Relaxed structures: Pd3Bi with Au on 12 of 24 Pd sites and Sb on 4 of 8 Bi sites

The cell and atoms relaxed within their starting symmetry. The learned potential PET-MAD chose the sites of any additives.

The crystal (Au12Bi4Pd12Sb4), relaxed in r2SCAN:
32
Lattice="8.4374 -0.8436 0.076 -2.0101 7.8283 -0.0205 -3.1288 -3.4956 9.2219" pbc="T T T"
Au 3.946 -0.324 0.14
Bi 1.572 1.579 0.121
Au -0.586 3.745 0.301
Sb 5.485 1.324 1.934
Pd 5.843 -1.357 2.067
Pd 5.895 3.973 2.06
Bi 0.596 5.727 2.397
Au 0.206 -0.248 2.452
Au 3.103 3.763 2.471
Pd 2.878 0.823 2.625
Au 0.543 2.629 2.789
Au -1.477 1.291 4.144
Pd 4.632 2.257 4.368
Au 4.395 -0.685 4.528
Au -1.139 4.166 4.483
Bi 4.891 5.177 4.586
Pd 1.605 -0.898 4.946
Pd 1.662 4.433 4.936
Sb 2.029 1.747 5.064
Au -0.359 0.159 6.628
Bi -2.523 2.324 6.809
Au 3.549 3.385 6.864
Pd -0.132 -2.625 6.964
Au 5.272 -1.644 7.033
Sb 2.481 -2.242 7.086
Pd 0.437 2.87 7.074
Pd 3.183 0.387 7.202
Pd 1.171 -0.824 9.035
Pd 3.929 -3.307 9.138
Sb 1.873 1.808 9.139
Au -0.917 1.211 9.187
Pd -3.949 3.034 9.188
